Relaxed point defects in Ba5Ge2N6 (C2/c)

Each is one defect in a periodic cell, named by the atoms that it adds and removes. Nearby atoms may have rearranged, and its site needn't be the most stable one. Unless it was free, the lattice is the bulk crystal's, which may come from another functional.

Rh in place of one Ge atom (Ba30Ge11N36Rh, charge +2, atomic moments summing to 0.8 μB), loosely relaxed in r2SCAN:
78
Lattice="10.6468 0 -0.0289 5.3234 10.5339 -0.0144 -2.3608 0 14.0886" pbc="T T T"
Ba 10.02 5.43 0.012
Ba 4.722 1.896 0.086
Ba 4.743 8.902 0.056
N 8.271 0.664 0.846
N 2.946 4.146 0.824
N 8.237 7.649 0.791
Ge 8.071 2.629 1.026
Ge 13.412 6.127 0.997
Ge 8.071 9.608 1.025
N 9.677 3.251 1.733
N 4.377 6.717 1.738
N 9.673 10.238 1.732
N 6.554 3.163 2.032
N 11.894 6.616 2.015
N 6.557 10.111 2.057
Ba 11.793 4.085 2.83
Ba 6.452 0.597 3
Ba 6.506 7.556 2.971
Ba 9.981 0.807 3.343
Ba 4.693 4.383 3.366
Ba 10.068 7.838 3.514
Ba 2.961 0.532 3.99
Ba 8.232 4.081 3.988
Ba 13.629 7.591 3.997
N 13.535 10.162 4.94
N 2.874 3.138 4.99
N 8.227 6.619 4.964
N 10.418 3.156 5.224
N 10.387 10.223 5.242
N 5.088 6.66 5.27
Rh 1.368 2.649 5.918
Ge 12.013 9.624 5.931
Ge 6.715 6.084 5.972
N 6.617 4.104 6.217
N 11.863 7.662 6.164
N 1.317 0.704 6.274
Ba 4.804 1.856 6.974
Ba 10.018 5.439 6.968
Ba 4.706 8.886 6.952
Ba 3.592 5.16 7.137
Ba 8.89 8.653 7.147
Ba 8.793 1.595 7.151
N 1.636 2.876 7.827
N 7.061 6.409 7.84
N 12.317 9.951 7.815
Ge 12.21 7.966 8.037
Ge 6.916 4.442 8.094
Ge 1.589 0.91 8.177
N 3.196 7.37 8.737
N 3.224 0.389 8.841
N 8.536 3.837 8.794
N 10.706 7.411 9.04
N 0.06 0.367 9.099
N 5.392 3.925 9.093
Ba 5.339 6.508 10.021
Ba 0.003 2.968 10.081
Ba 10.647 9.958 10.073
Ba 8.897 6.225 10.586
Ba 3.568 9.706 10.609
Ba 3.645 2.701 10.701
Ba 7.141 2.963 11.065
Ba 1.808 6.487 11.055
Ba 7.143 9.999 11.113
N 7.06 0.414 12.033
N 1.738 3.93 12.019
N 7.049 7.449 12.004
N 9.267 3.814 12.304
N 3.922 7.348 12.294
N 3.939 0.311 12.367
Ge 5.553 0.927 13.049
Ge 0.225 4.443 13.032
Ge 5.528 7.958 13.006
N 5.366 2.905 13.243
N 10.7 6.407 13.213
N 5.342 9.926 13.243
Ba 8.89 1.62 13.947
Ba 3.568 5.161 13.952
Ba 8.88 8.652 13.991

Cr in place of one Ge atom (Ba30CrGe11N36, charge +2), loosely relaxed in r2SCAN:
78
Lattice="10.6468 0 -0.0289 5.3234 10.5339 -0.0144 -2.3608 0 14.0886" pbc="T T T"
Ba 4.733 1.89 0.088
Ba 10.05 5.397 0.065
Ba 4.727 8.9 0.087
N 8.254 0.633 0.819
N 2.909 4.097 0.842
N 8.262 7.645 0.773
Ge 8.084 2.599 1.043
Ge 13.396 6.075 1.026
Ge 8.08 9.601 1.018
N 4.375 6.662 1.747
N 9.687 10.233 1.714
N 9.694 3.2 1.769
N 11.889 6.586 2.046
N 6.568 3.141 2.057
N 6.567 10.081 2.061
Ba 6.494 0.547 2.974
Ba 11.781 4.063 2.961
Ba 6.511 7.522 2.956
Ba 10.037 0.777 3.431
Ba 4.679 4.318 3.385
Ba 10.054 7.81 3.473
Ba 2.999 0.523 3.987
Ba 8.283 4.038 4.028
Ba 13.64 7.597 3.983
N 13.547 10.151 4.943
N 8.234 6.584 4.956
N 2.714 3.019 5.092
N 5.087 6.627 5.242
N 10.405 10.188 5.235
N 10.555 3.128 5.299
Ge 12.028 9.601 5.934
Cr 1.347 2.54 6.042
Ge 6.713 6.066 5.961
N 1.237 0.744 6.148
N 6.594 4.09 6.214
N 11.894 7.64 6.183
Ba 4.829 1.862 6.92
Ba 4.69 8.856 6.927
Ba 10.08 5.385 6.96
Ba 8.777 1.607 7.139
Ba 3.579 5.155 7.145
Ba 8.891 8.614 7.124
N 1.551 3.04 7.712
N 7.038 6.408 7.83
N 12.346 9.943 7.815
Ge 1.556 0.94 8.075
Ge 6.907 4.445 8.092
Ge 12.217 7.965 8.059
N 3.193 0.475 8.733
N 8.526 3.846 8.794
N 3.194 7.368 8.773
N 0.039 0.431 9.003
N 5.387 3.912 9.09
N 10.695 7.443 9.057
Ba 5.325 6.484 10.026
Ba 10.629 10.005 10.014
Ba -0.004 2.985 10.076
Ba 8.894 6.22 10.586
Ba 3.575 9.722 10.617
Ba 3.626 2.726 10.683
Ba 7.142 2.953 11.066
Ba 1.787 6.506 11.086
Ba 7.134 10.022 11.077
N 7.046 0.384 12.006
N 1.739 3.937 12.027
N 7.061 7.481 11.98
N 3.925 0.318 12.323
N 9.26 3.795 12.304
N 3.922 7.35 12.303
Ge 5.544 0.917 13.028
Ge 0.216 4.42 13.042
Ge 5.539 7.961 12.994
N 10.679 6.378 13.247
N 5.356 9.932 13.231
N 5.388 2.892 13.253
Ba 8.886 1.617 13.976
Ba 3.581 5.142 13.957
Ba 8.887 8.635 13.974

Cr in place of one Ge atom (Ba30CrGe11N36, atomic moments summing to 1.5 μB), loosely relaxed in r2SCAN:
78
Lattice="10.6468 0 -0.0289 5.3234 10.5339 -0.0144 -2.3608 0 14.0886" pbc="T T T"
Ba 4.717 1.886 0.092
Ba 10.047 5.406 0.066
Ba 4.737 8.914 0.081
N 8.23 0.62 0.797
N 2.958 4.144 0.814
N 8.215 7.627 0.789
Ge 8.079 2.585 1.036
Ge 13.405 6.107 1.013
Ge 8.081 9.597 1.029
N 9.696 3.186 1.742
N 4.371 6.721 1.738
N 9.7 10.191 1.729
N 6.567 3.113 2.047
N 11.885 6.598 2.03
N 6.565 10.113 2.04
Ba 11.831 4.034 2.944
Ba 6.488 0.542 2.98
Ba 6.501 7.552 2.992
Ba 4.7 4.318 3.449
Ba 10.085 0.812 3.509
Ba 10.065 7.831 3.504
Ba 2.963 0.522 4.036
Ba 8.298 4.061 4.015
Ba 13.625 7.553 4.005
N 13.553 10.124 4.94
N 2.821 3.088 5.027
N 8.228 6.601 4.96
N 10.5 3.179 5.256
N 5.089 6.658 5.263
N 10.421 10.209 5.256
Cr 1.371 2.602 5.989
Ge 6.711 6.076 5.965
Ge 12.037 9.607 5.951
N 1.195 0.666 6.208
N 6.592 4.103 6.207
N 11.883 7.64 6.189
Ba 4.754 1.884 6.918
Ba 10.078 5.393 6.93
Ba 4.754 8.904 6.935
Ba 8.874 1.617 7.12
Ba 3.527 5.122 7.127
Ba 8.867 8.639 7.111
N 1.634 2.922 7.831
N 7.041 6.407 7.838
N 12.384 9.929 7.825
Ge 1.557 0.95 8.075
Ge 6.906 4.437 8.083
Ge 12.222 7.96 8.061
N 3.188 0.362 8.767
N 8.524 3.851 8.791
N 3.19 7.351 8.785
N 0.053 0.396 9.097
N 5.388 3.906 9.083
N 10.7 7.448 9.069
Ba 5.304 6.47 10.017
Ba 10.632 10.019 9.996
Ba -0.013 2.949 10.054
Ba 3.557 2.699 10.568
Ba 8.895 6.206 10.575
Ba 3.55 9.719 10.556
Ba 7.118 9.993 11.046
Ba 7.123 2.966 11.067
Ba 1.798 6.486 11.08
N 7.041 0.412 12
N 1.728 3.933 12.014
N 7.049 7.435 11.994
N 3.907 0.339 12.308
N 9.245 3.814 12.321
N 3.917 7.348 12.301
Ge 5.527 0.932 13.011
Ge 0.214 4.437 13.033
Ge 5.531 7.951 13.002
N 5.387 2.904 13.247
N 10.679 6.406 13.225
N 5.386 9.92 13.239
Ba 8.864 1.607 13.965
Ba 3.566 5.135 13.984
Ba 8.888 8.651 13.967

Cr in place of one Ge atom (Ba30CrGe11N36, charge -2, atomic moments summing to 1.6 μB), loosely relaxed in r2SCAN:
78
Lattice="10.6468 0 -0.0289 5.3234 10.5339 -0.0144 -2.3608 0 14.0886" pbc="T T T"
Ba 4.705 1.877 0.095
Ba 10.041 5.398 0.075
Ba 4.733 8.909 0.095
N 8.238 0.616 0.795
N 2.938 4.14 0.811
N 8.219 7.625 0.795
Ge 8.084 2.579 1.028
Ge 13.408 6.107 0.997
Ge 8.087 9.596 1.028
N 9.703 3.165 1.741
N 4.382 6.695 1.724
N 9.713 10.169 1.726
N 6.565 3.107 2.015
N 11.896 6.621 2.001
N 6.574 10.124 2.021
Ba 6.489 0.534 2.996
Ba 11.819 4.042 2.962
Ba 6.496 7.546 3.005
Ba 4.688 4.282 3.435
Ba 10.081 0.773 3.518
Ba 10.051 7.797 3.49
Ba 2.962 0.506 4.031
Ba 8.275 4.031 4.002
Ba 13.627 7.543 3.99
N 2.804 3.096 5.032
N 8.216 6.594 4.968
N 13.546 10.126 4.963
N 5.075 6.623 5.248
N 10.408 10.163 5.25
N 10.472 3.145 5.262
Cr 1.362 2.588 5.999
Ge 6.699 6.066 5.961
Ge 12.03 9.595 5.955
N 1.197 0.644 6.217
N 6.602 4.095 6.221
N 11.905 7.626 6.195
Ba 4.777 1.887 6.896
Ba 10.094 5.397 6.906
Ba 4.774 8.891 6.918
Ba 8.856 1.622 7.134
Ba 3.515 5.134 7.129
Ba 8.851 8.646 7.137
N 1.631 2.926 7.844
N 7.014 6.424 7.828
N 12.357 9.93 7.828
Ge 1.564 0.959 8.078
Ge 6.909 4.454 8.089
Ge 12.232 7.96 8.067
N 3.2 0.395 8.774
N 8.535 3.897 8.799
N 3.208 7.382 8.793
N 0.06 0.41 9.093
N 5.392 3.923 9.083
N 10.714 7.436 9.06
Ba 5.32 6.499 10.029
Ba 10.628 10.019 10.008
Ba -0.001 2.99 10.055
Ba 3.57 2.717 10.587
Ba 8.899 6.236 10.586
Ba 3.561 9.747 10.566
Ba 7.13 2.966 11.05
Ba 7.119 10.008 11.04
Ba 1.801 6.509 11.079
N 7.034 0.398 12.011
N 1.727 3.936 12.022
N 7.045 7.431 12.015
N 3.904 0.353 12.312
N 9.24 3.824 12.316
N 3.914 7.368 12.304
Ge 5.528 0.932 13.015
Ge 0.211 4.437 13.031
Ge 5.531 7.955 13.012
N 5.395 2.905 13.24
N 10.671 6.404 13.212
N 5.389 9.921 13.24
Ba 8.892 8.657 13.948
Ba 8.876 1.62 13.958
Ba 3.58 5.145 13.969

Cr in place of one Ge atom (Ba30CrGe11N36, charge -1, atomic moments summing to 1.9 μB), loosely relaxed in r2SCAN:
78
Lattice="10.6468 0 -0.0289 5.3234 10.5339 -0.0144 -2.3608 0 14.0886" pbc="T T T"
Ba 4.708 1.885 0.096
Ba 10.047 5.405 0.071
Ba 4.742 8.905 0.092
N 8.234 0.618 0.794
N 2.95 4.146 0.814
N 8.21 7.621 0.788
Ge 8.08 2.582 1.028
Ge 13.41 6.11 1.004
Ge 8.088 9.591 1.025
N 9.697 3.18 1.734
N 4.378 6.706 1.739
N 9.712 10.168 1.724
N 6.565 3.109 2.03
N 11.895 6.616 2.013
N 6.578 10.123 2.029
Ba 6.487 0.54 2.992
Ba 11.826 4.033 2.952
Ba 6.503 7.554 2.999
Ba 10.078 0.798 3.512
Ba 4.693 4.291 3.451
Ba 10.065 7.814 3.502
Ba 2.97 0.527 4.028
Ba 8.285 4.044 4.012
Ba 13.626 7.552 4.006
N 13.545 10.13 4.949
N 2.809 3.11 5.035
N 8.224 6.599 4.964
N 10.476 3.147 5.252
N 5.087 6.646 5.26
N 10.411 10.189 5.252
Cr 1.363 2.592 5.99
Ge 6.709 6.07 5.966
Ge 12.031 9.605 5.951
N 1.22 0.65 6.212
N 6.603 4.099 6.219
N 11.887 7.638 6.192
Ba 4.76 1.888 6.903
Ba 10.085 5.391 6.928
Ba 4.75 8.903 6.925
Ba 8.865 1.625 7.123
Ba 3.518 5.124 7.12
Ba 8.858 8.645 7.127
N 1.605 2.929 7.837
N 7.034 6.415 7.836
N 12.37 9.932 7.825
Ge 1.56 0.957 8.078
Ge 6.911 4.446 8.09
Ge 12.224 7.963 8.064
N 3.194 0.393 8.779
N 8.53 3.869 8.802
N 3.196 7.364 8.782
N 0.058 0.394 9.093
N 5.391 3.916 9.086
N 10.707 7.444 9.067
Ba 5.315 6.486 10.015
Ba 10.627 10.014 9.996
Ba -0.004 2.972 10.056
Ba 3.574 2.71 10.593
Ba 8.895 6.216 10.567
Ba 3.554 9.719 10.558
Ba 7.123 9.986 11.043
Ba 7.127 2.971 11.064
Ba 1.796 6.493 11.072
N 7.039 0.404 12.004
N 1.727 3.933 12.02
N 7.044 7.424 12.001
N 3.908 0.34 12.31
N 9.246 3.822 12.323
N 3.914 7.353 12.296
Ge 5.528 0.929 13.011
Ge 0.215 4.442 13.035
Ge 5.529 7.949 13.002
N 5.38 2.901 13.241
N 10.684 6.411 13.217
N 5.385 9.917 13.237
Ba 8.885 8.651 13.948
Ba 8.872 1.617 13.974
Ba 3.574 5.145 13.979

Cr in place of one Ge atom (Ba30CrGe11N36, charge +1, atomic moments summing to 0.9 μB), loosely relaxed in r2SCAN:
78
Lattice="10.6468 0 -0.0289 5.3234 10.5339 -0.0144 -2.3608 0 14.0886" pbc="T T T"
Ba 10.041 5.407 0.047
Ba 4.729 1.883 0.078
Ba 4.732 8.908 0.077
N 8.243 0.632 0.81
N 2.932 4.122 0.831
N 8.253 7.642 0.786
Ge 8.077 2.596 1.038
Ge 13.401 6.098 1.015
Ge 8.081 9.604 1.024
N 9.687 3.206 1.749
N 4.372 6.696 1.737
N 9.693 10.225 1.718
N 11.886 6.605 2.028
N 6.56 3.125 2.053
N 6.564 10.098 2.052
Ba 11.795 4.067 2.926
Ba 6.497 0.544 2.984
Ba 6.506 7.534 2.967
Ba 4.697 4.339 3.432
Ba 10.071 0.805 3.49
Ba 10.064 7.83 3.489
Ba 2.985 0.519 4.015
Ba 8.276 4.048 4.023
Ba 13.629 7.574 3.994
N 2.78 3.041 5.045
N 8.23 6.597 4.959
N 13.559 10.137 4.951
N 5.086 6.647 5.249
N 10.418 10.193 5.248
N 10.506 3.137 5.276
Ge 12.038 9.603 5.949
Cr 1.36 2.579 5.973
Ge 6.709 6.073 5.961
N 1.249 0.707 6.186
N 6.589 4.101 6.209
N 11.893 7.637 6.186
Ba 4.769 1.87 6.926
Ba 10.091 5.38 6.95
Ba 4.732 8.882 6.951
Ba 8.839 1.609 7.135
Ba 3.556 5.131 7.135
Ba 8.878 8.623 7.123
N 1.596 2.953 7.771
N 7.025 6.41 7.833
N 12.365 9.93 7.826
Ge 1.559 0.963 8.078
Ge 6.901 4.439 8.085
Ge 12.222 7.956 8.06
N 3.189 0.405 8.767
N 8.522 3.852 8.79
N 3.195 7.349 8.776
N 0.051 0.408 9.07
N 5.383 3.908 9.087
N 10.701 7.434 9.061
Ba 5.317 6.478 10.031
Ba 10.629 10.002 10.006
Ba 0.002 2.977 10.057
Ba 3.589 2.702 10.632
Ba 8.889 6.208 10.571
Ba 3.562 9.714 10.581
Ba 7.135 2.961 11.063
Ba 1.794 6.499 11.083
Ba 7.123 10.006 11.056
N 7.044 0.401 12.006
N 1.733 3.937 12.022
N 7.053 7.451 11.992
N 3.922 0.32 12.316
N 9.252 3.804 12.314
N 3.919 7.345 12.311
Ge 5.535 0.924 13.021
Ge 0.213 4.428 13.037
Ge 5.535 7.956 13.003
N 5.374 2.899 13.249
N 10.68 6.392 13.232
N 5.362 9.924 13.238
Ba 8.875 1.613 13.969
Ba 3.566 5.138 13.969
Ba 8.878 8.648 13.967

Mn in place of one Ge atom (Ba30Ge11MnN36, charge +3), loosely relaxed in r2SCAN:
78
Lattice="10.6468 0 -0.0289 5.3234 10.5339 -0.0144 -2.3608 0 14.0886" pbc="T T T"
Ba 10.045 5.407 0.036
Ba 4.727 1.891 0.091
Ba 4.73 8.892 0.09
N 8.263 0.639 0.832
N 2.901 4.09 0.85
N 8.256 7.647 0.771
Ge 8.09 2.607 1.037
Ge 13.398 6.075 1.027
Ge 8.08 9.6 1.021
N 9.676 10.243 1.727
N 9.699 3.21 1.768
N 4.381 6.647 1.753
N 6.573 3.159 2.046
N 11.891 6.571 2.053
N 6.569 10.076 2.07
Ba 11.79 4.063 2.941
Ba 6.48 0.563 2.977
Ba 6.52 7.514 2.965
Ba 10.016 0.76 3.375
Ba 4.681 4.324 3.36
Ba 10.054 7.817 3.481
Ba 2.995 0.54 3.971
Ba 8.257 4.053 4.01
Ba 13.639 7.595 3.978
N 13.536 10.157 4.939
N 8.233 6.586 4.963
N 2.674 3.024 5.134
N 10.387 10.196 5.227
N 10.573 3.114 5.275
N 5.082 6.604 5.26
Ge 12.013 9.601 5.92
Mn 1.319 2.551 6.038
Ge 6.719 6.053 5.969
N 1.222 0.795 6.138
N 6.625 4.074 6.224
N 11.886 7.644 6.171
Ba 4.899 1.849 6.941
Ba 4.665 8.835 6.928
Ba 10.068 5.391 6.973
Ba 8.76 1.591 7.148
Ba 8.91 8.587 7.121
Ba 3.59 5.148 7.15
N 1.46 3.078 7.652
N 7.053 6.394 7.836
N 12.312 9.952 7.805
Ge 12.206 7.965 8.047
Ge 1.556 0.913 8.077
Ge 6.923 4.435 8.103
N 3.199 0.527 8.717
N 8.547 3.829 8.797
N 3.189 7.367 8.753
N 0.035 0.426 8.968
N 5.399 3.905 9.094
N 10.693 7.434 9.05
Ba 5.319 6.475 10.029
Ba 10.632 9.996 10.026
Ba 0.012 2.982 10.101
Ba 8.888 6.213 10.588
Ba 3.588 9.724 10.644
Ba 3.668 2.748 10.751
Ba 7.159 2.936 11.058
Ba 1.794 6.51 11.091
Ba 7.131 10.039 11.098
N 7.043 0.361 12.011
N 1.747 3.948 12.036
N 7.061 7.498 11.972
N 3.929 0.307 12.334
N 9.276 3.784 12.294
N 3.924 7.367 12.294
Ge 5.549 0.903 13.04
Ge 0.221 4.422 13.047
Ge 5.542 7.968 12.993
N 5.395 2.883 13.247
N 5.359 9.94 13.233
N 10.676 6.375 13.252
Ba 3.599 5.157 13.95
Ba 8.899 1.614 13.972
Ba 8.886 8.63 13.993

Mn in place of one Ge atom (Ba30Ge11MnN36, charge +1, atomic moments summing to 1.8 μB), loosely relaxed in r2SCAN:
78
Lattice="10.6468 0 -0.0289 5.3234 10.5339 -0.0144 -2.3608 0 14.0886" pbc="T T T"
Ba 10.046 5.4 0.044
Ba 4.725 1.881 0.079
Ba 4.732 8.907 0.081
N 8.235 0.629 0.811
N 2.928 4.117 0.829
N 8.259 7.641 0.784
Ge 8.076 2.594 1.036
Ge 13.397 6.091 1.02
Ge 8.084 9.602 1.028
N 9.687 3.2 1.748
N 4.372 6.684 1.743
N 9.692 10.226 1.727
N 11.885 6.602 2.034
N 6.561 3.127 2.054
N 6.565 10.093 2.051
Ba 11.803 4.049 2.94
Ba 6.49 0.545 2.987
Ba 6.508 7.53 2.966
Ba 4.686 4.321 3.443
Ba 10.066 0.791 3.482
Ba 10.053 7.841 3.494
Ba 2.977 0.503 4.026
Ba 8.284 4.03 4.033
Ba 13.638 7.575 4
N 13.549 10.133 4.944
N 2.778 3.058 5.044
N 8.234 6.588 4.958
N 10.512 3.146 5.261
N 5.093 6.652 5.25
N 10.414 10.203 5.256
Ge 12.034 9.606 5.95
Mn 1.358 2.58 5.995
Ge 6.713 6.074 5.963
N 1.2 0.714 6.175
N 6.581 4.103 6.21
N 11.887 7.64 6.189
Ba 4.776 1.881 6.924
Ba 4.723 8.881 6.936
Ba 10.095 5.387 6.95
Ba 8.858 1.613 7.119
Ba 3.568 5.14 7.134
Ba 8.889 8.616 7.118
N 1.574 2.959 7.763
N 7.028 6.41 7.836
N 12.37 9.93 7.827
Ge 1.55 0.96 8.063
Ge 6.907 4.439 8.087
Ge 12.222 7.96 8.064
N 3.182 0.417 8.745
N 8.529 3.851 8.785
N 3.195 7.353 8.777
N 0.049 0.414 9.058
N 5.389 3.905 9.087
N 10.7 7.447 9.069
Ba 5.314 6.466 10.035
Ba 10.63 10.017 10.003
Ba 0.005 2.984 10.061
Ba 3.602 2.712 10.645
Ba 8.888 6.198 10.573
Ba 3.556 9.717 10.579
Ba 7.14 2.959 11.058
Ba 1.798 6.505 11.09
Ba 7.123 10.01 11.056
N 7.043 0.395 12.007
N 1.735 3.938 12.02
N 7.055 7.456 11.985
N 3.919 0.324 12.313
N 9.258 3.798 12.309
N 3.924 7.352 12.313
Ge 5.535 0.921 13.022
Ge 0.215 4.428 13.037
Ge 5.542 7.961 13.002
N 5.376 2.895 13.245
N 10.679 6.39 13.237
N 5.374 9.93 13.241
Ba 8.878 1.613 13.972
Ba 3.568 5.135 13.964
Ba 8.878 8.648 13.963

Mn in place of one Ge atom (Ba30Ge11MnN36, charge -1, atomic moments summing to 3.4 μB), loosely relaxed in r2SCAN:
78
Lattice="10.6468 0 -0.0289 5.3234 10.5339 -0.0144 -2.3608 0 14.0886" pbc="T T T"
Ba 4.73 1.887 0.062
Ba 10.069 5.407 0.085
Ba 4.73 8.917 0.089
N 8.236 0.598 0.766
N 2.93 4.151 0.825
N 8.213 7.639 0.805
Ge 8.075 2.566 1.014
Ge 13.407 6.114 1.026
Ge 8.083 9.616 1.024
N 9.686 3.189 1.699
N 4.376 6.73 1.747
N 9.705 10.205 1.715
N 6.554 3.062 2.023
N 11.891 6.641 2.03
N 6.578 10.159 2.03
Ba 6.514 0.512 2.954
Ba 11.809 4.063 3.004
Ba 6.487 7.6 3.01
Ba 4.742 4.347 3.486
Ba 10.043 7.851 3.482
Ba 10.106 0.831 3.592
Ba 2.968 0.607 4.042
Ba 8.287 4.037 3.999
Ba 13.627 7.558 4.022
N 13.555 10.123 4.95
N 2.87 3.215 4.98
N 8.229 6.598 4.955
N 10.429 3.168 5.195
N 10.42 10.212 5.237
N 5.101 6.677 5.269
Ge 12.031 9.613 5.949
Mn 1.392 2.641 6.024
Ge 6.715 6.077 5.968
N 1.248 0.554 6.224
N 6.588 4.106 6.21
N 11.876 7.64 6.188
Ba 4.72 1.891 6.918
Ba 10.089 5.373 6.884
Ba 4.75 8.902 6.948
Ba 8.884 1.628 7.121
Ba 3.496 5.105 7.112
Ba 8.851 8.651 7.087
N 7.036 6.405 7.847
N 12.372 9.927 7.819
N 1.761 2.884 7.958
Ge 1.579 0.918 8.071
Ge 6.906 4.432 8.08
Ge 12.216 7.958 8.063
N 3.204 0.312 8.782
N 8.523 3.849 8.79
N 3.179 7.359 8.804
N 0.058 0.387 9.108
N 5.389 3.902 9.083
N 10.697 7.446 9.071
Ba 5.298 6.462 10.017
Ba 10.643 10.008 9.992
Ba -0.024 2.935 10.061
Ba 3.524 2.677 10.51
Ba 8.876 6.195 10.523
Ba 3.558 9.715 10.568
Ba 7.127 9.956 11.029
Ba 7.109 2.989 11.081
Ba 1.783 6.474 11.072
N 7.052 0.433 11.986
N 1.718 3.923 12.025
N 7.037 7.398 12.005
N 3.91 0.295 12.3
N 9.234 3.843 12.329
N 3.906 7.337 12.314
Ge 5.52 0.921 12.989
Ge 0.21 4.445 13.04
Ge 5.525 7.936 13.012
N 5.338 2.884 13.232
N 10.707 6.42 13.235
N 5.388 9.907 13.227
Ba 8.864 1.622 13.991
Ba 3.553 5.134 13.987
Ba 8.876 8.646 13.955

Mn in place of one Ge atom (Ba30Ge11MnN36, charge -3), loosely relaxed in r2SCAN:
78
Lattice="10.6468 0 -0.0289 5.3234 10.5339 -0.0144 -2.3608 0 14.0886" pbc="T T T"
Ba 4.659 1.872 0.145
Ba 10.045 5.403 0.107
Ba 4.739 8.906 0.109
N 8.222 0.604 0.795
N 2.963 4.182 0.802
N 8.174 7.596 0.803
Ge 8.078 2.565 1.028
Ge 13.408 6.136 1
Ge 8.082 9.57 1.049
N 9.702 3.154 1.721
N 4.381 6.719 1.732
N 9.712 10.109 1.757
N 6.565 3.098 2.017
N 11.896 6.644 2.001
N 6.57 10.136 2.015
Ba 11.86 4.017 2.949
Ba 6.476 0.532 3.014
Ba 6.495 7.555 3.054
Ba 4.697 4.275 3.438
Ba 10.076 0.77 3.541
Ba 10.069 7.795 3.533
Ba 8.28 4.04 3.99
Ba 13.623 7.523 4.01
Ba 2.913 0.521 4.085
N 8.21 6.582 4.988
N 13.538 10.115 4.969
N 2.784 3.138 5.06
N 10.482 3.161 5.193
N 5.069 6.627 5.297
N 10.402 10.185 5.279
Mn 1.33 2.627 5.917
Ge 6.697 6.046 5.983
Ge 12.026 9.607 5.967
N 1.088 0.704 6.214
N 6.625 4.076 6.228
N 11.877 7.636 6.2
Ba 4.784 1.883 6.908
Ba 10.136 5.339 6.94
Ba 4.781 8.898 6.934
Ba 8.925 1.618 7.133
Ba 3.44 5.081 7.123
Ba 8.861 8.612 7.136
N 1.453 2.916 7.774
N 7.029 6.396 7.849
N 12.355 9.934 7.839
Ge 1.521 0.971 8.062
Ge 6.92 4.427 8.1
Ge 12.227 7.964 8.068
N 3.176 0.427 8.75
N 8.546 3.881 8.817
N 3.204 7.378 8.777
N 0.056 0.369 9.124
N 5.399 3.89 9.082
N 10.71 7.451 9.066
Ba 5.308 6.485 10.017
Ba 10.613 10.049 9.999
Ba 0.025 3 10.076
Ba 3.526 9.738 10.53
Ba 8.891 6.225 10.573
Ba 3.607 2.716 10.661
Ba 7.104 9.987 11.024
Ba 7.143 2.963 11.053
Ba 1.795 6.506 11.067
N 7.017 0.391 12.018
N 1.734 3.933 12.048
N 7.03 7.392 12.027
N 3.885 0.341 12.321
N 9.241 3.84 12.338
N 3.898 7.375 12.303
Ge 5.51 0.915 13.018
Ge 0.216 4.459 13.036
Ge 5.52 7.939 13.013
N 5.366 2.887 13.243
N 10.674 6.427 13.209
N 5.411 9.903 13.258
Ba 8.871 8.661 13.946
Ba 8.873 1.611 13.961
Ba 3.583 5.16 13.99

Mn in place of one Ge atom (Ba30Ge11MnN36, charge -2, atomic moments summing to 4.2 μB), loosely relaxed in r2SCAN:
78
Lattice="10.6468 0 -0.0289 5.3234 10.5339 -0.0144 -2.3608 0 14.0886" pbc="T T T"
Ba 4.733 1.885 0.056
Ba 10.078 5.398 0.088
Ba 4.73 8.938 0.097
N 8.225 0.588 0.753
N 2.921 4.155 0.815
N 8.212 7.649 0.817
Ge 8.078 2.555 1.001
Ge 13.389 6.114 1.021
Ge 8.081 9.632 1.028
N 9.689 3.181 1.686
N 4.354 6.758 1.725
N 9.709 10.211 1.709
N 6.543 3.039 1.985
N 11.87 6.622 2.03
N 6.576 10.188 2.02
Ba 6.501 0.523 2.972
Ba 11.813 4.034 3.044
Ba 6.46 7.633 3.02
Ba 4.758 4.357 3.466
Ba 10.024 7.865 3.468
Ba 10.107 0.848 3.64
Ba 8.245 4.104 3.945
Ba 13.605 7.549 4.016
Ba 2.958 0.59 4.082
N 2.993 3.137 4.915
N 8.198 6.654 4.952
N 13.543 10.107 4.955
N 10.275 3.189 5.211
N 10.418 10.182 5.246
N 5.079 6.706 5.268
Mn 1.365 2.661 6.026
Ge 6.692 6.108 5.965
Ge 12.027 9.595 5.964
N 1.193 0.466 6.245
N 6.578 4.144 6.203
N 11.894 7.613 6.199
Ba 4.676 1.935 6.893
Ba 10.04 5.384 6.851
Ba 4.737 8.914 6.951
Ba 8.877 1.664 7.069
Ba 3.467 5.092 7.106
Ba 8.839 8.655 7.083
N 7.019 6.429 7.847
N 12.373 9.896 7.831
N 1.922 2.865 8.031
Ge 1.583 0.918 8.059
Ge 6.895 4.455 8.071
Ge 12.212 7.933 8.075
N 3.187 0.245 8.78
N 8.511 3.876 8.782
N 3.17 7.342 8.831
N 0.051 0.441 9.132
N 5.391 3.92 9.084
N 10.693 7.425 9.084
Ba -0.021 2.977 10.004
Ba 5.285 6.461 10.021
Ba 10.635 10.005 9.97
Ba 3.504 2.683 10.437
Ba 8.865 6.198 10.518
Ba 3.551 9.731 10.541
Ba 7.109 9.968 11.021
Ba 7.112 2.979 11.066
Ba 1.778 6.484 11.092
N 7.042 0.423 11.976
N 1.717 3.928 12.02
N 7.03 7.402 12.012
N 3.904 0.293 12.29
N 9.234 3.834 12.316
N 3.907 7.34 12.327
Ge 5.513 0.922 12.977
Ge 0.204 4.447 13.029
Ge 5.524 7.945 13.021
N 5.356 2.885 13.218
N 10.67 6.42 13.231
N 5.386 9.913 13.231
Ba 8.859 1.628 13.998
Ba 3.546 5.132 13.984
Ba 8.866 8.654 13.95
